Relaxed structures: VSe2

Hydrostatic pressure was applied to VSe2. The atoms and the lattice relaxed at each pressure.

VSe2 (R3m), spin-polarized, relaxed in LDA (CP2K):
{"group": "R3m", "cell": {"a": 3.268, "c": 18.115}, "sites": [["Se", "3a", 0, 0, 0.247], ["Se", "3a", 0, 0, 0.4198], ["V", "3a", 0, 0, 0.9998]]}

VSe2 (R3m), at 1 GPa, spin-polarized, relaxed in r2SCAN+D3(BJ) (our DFT code):
{"group": "R3m", "cell": {"a": 3.317, "c": 18.69}, "sites": [["Se", "3a", 0, 0, 0.5822], ["Se", "3a", 0, 0, 0.7511], ["V", "3a", 0, 0, 0.0001]]}

VSe2 (R3m), at 1 GPa, spin-polarized, relaxed in rVV10 (our DFT code):
{"group": "R3m", "cell": {"a": 3.369, "c": 18.662}, "sites": [["Se", "3a", 0, 0, 0.5809], ["Se", "3a", 0, 0, 0.7523], ["V", "3a", 0, 0, 0.0002]]}

VSe2 (R3m), at 1 GPa, spin-polarized, relaxed in HSE06+D3(BJ) (our DFT code):
{"group": "R3m", "cell": {"a": 3.25, "c": 18.057}, "sites": [["Se", "3a", 0, 0, 0.5795], ["Se", "3a", 0, 0, 0.7538], ["V", "3a", 0, 0, 0.0002]]}

VSe2 (R3m), at 2 GPa, spin-polarized, relaxed in r2SCAN+D3(BJ) (our DFT code):
{"group": "R3m", "cell": {"a": 3.305, "c": 18.429}, "sites": [["Se", "3a", 0, 0, 0.2478], ["Se", "3a", 0, 0, 0.419], ["V", "3a", 0, 0, 0.9998]]}

VSe2 (R3m), at 2 GPa, spin-polarized, relaxed in rVV10 (our DFT code):
{"group": "R3m", "cell": {"a": 3.357, "c": 18.42}, "sites": [["Se", "3a", 0, 0, 0.5798], ["Se", "3a", 0, 0, 0.7533], ["V", "3a", 0, 0, 0.0002]]}

VSe2 (R3m), at 2 GPa, spin-polarized, relaxed in HSE06+D3(BJ) (our DFT code):
{"group": "R3m", "cell": {"a": 3.239, "c": 17.885}, "sites": [["Se", "3a", 0, 0, 0.5787], ["Se", "3a", 0, 0, 0.7545], ["V", "3a", 0, 0, 0.0002]]}

VSe2 (R3m), at 3 GPa, spin-polarized, relaxed in r2SCAN+D3(BJ) (our DFT code):
{"group": "R3m", "cell": {"a": 3.295, "c": 18.198}, "sites": [["Se", "3a", 0, 0, 0.58], ["Se", "3a", 0, 0, 0.7532], ["V", "3a", 0, 0, 0.0002]]}

VSe2 (R3m), at 3 GPa, spin-polarized, relaxed in rVV10 (our DFT code):
{"group": "R3m", "cell": {"a": 3.345, "c": 18.234}, "sites": [["Se", "3a", 0, 0, 0.579], ["Se", "3a", 0, 0, 0.7541], ["V", "3a", 0, 0, 0.0002]]}

VSe2 (R3m), at 3 GPa, spin-polarized, relaxed in HSE06+D3(BJ) (our DFT code):
{"group": "R3m", "cell": {"a": 3.229, "c": 17.747}, "sites": [["Se", "3a", 0, 0, 0.2448], ["Se", "3a", 0, 0, 0.422], ["V", "3a", 0, 0, 0.9998]]}

VSe2 (R3m), at 4 GPa, spin-polarized, relaxed in r2SCAN+D3(BJ) (our DFT code):
{"group": "R3m", "cell": {"a": 3.285, "c": 17.983}, "sites": [["Se", "3a", 0, 0, 0.2459], ["Se", "3a", 0, 0, 0.4209], ["V", "3a", 0, 0, 0.9998]]}

VSe2 (R3m), at 4 GPa, spin-polarized, relaxed in rVV10 (our DFT code):
{"group": "R3m", "cell": {"a": 3.333, "c": 18.077}, "sites": [["Se", "3a", 0, 0, 0.2452], ["Se", "3a", 0, 0, 0.4217], ["V", "3a", 0, 0, 0.9997]]}

VSe2 (R3m), at 4 GPa, spin-polarized, relaxed in HSE06+D3(BJ) (our DFT code):
{"group": "R3m", "cell": {"a": 3.219, "c": 17.612}, "sites": [["Se", "3a", 0, 0, 0.5774], ["Se", "3a", 0, 0, 0.7558], ["V", "3a", 0, 0, 0.0002]]}

VSe2 (R3m), at 4 GPa, spin-polarized, relaxed in LDA (CP2K):
{"group": "R3m", "cell": {"a": 3.222, "c": 17.457}, "sites": [["Se", "3a", 0, 0, 0.577], ["Se", "3a", 0, 0, 0.7561], ["V", "3a", 0, 0, 0.0003]]}
